Relaxed structures: Cu2Al3 with Sn on 5 of 12 Al sites

The cell and atoms relaxed within their starting symmetry. The learned potential PET-MAD chose the sites of any additives.

The crystal (Al7Cu8Sn5), relaxed in r2SCAN:
{"group": "Cm", "cell": {"a": 11.844, "b": 8.287, "c": 9.098, "beta": 128.95}, "sites": [["Al", "2a", 0.4838, 0, 0.1565], ["Al", "2a", 0.4969, 0.5, 0.4712], ["Al", "2a", 0.499, 0, 0.4749], ["Al", "4b", 0.2638, 0.261, 0.6924], ["Al", "4b", 0.2709, 0.2496, 0.0314], ["Cu", "2a", 0.1909, 0.5, 0.837], ["Cu", "2a", 0.2053, 0.5, 0.14], ["Cu", "2a", 0.2172, 0, 0.8406], ["Cu", "2a", 0.2261, 0, 0.1466], ["Cu", "4b", 0.0403, 0.2547, 0.353], ["Cu", "4b", 0.0479, 0.2476, 0.6621], ["Sn", "2a", 0.4498, 0, 0.8083], ["Sn", "2a", 0.4686, 0.5, 0.7937], ["Sn", "2a", 0.4831, 0.5, 0.1417], ["Sn", "4b", 0.2668, 0.2525, 0.3559]]}
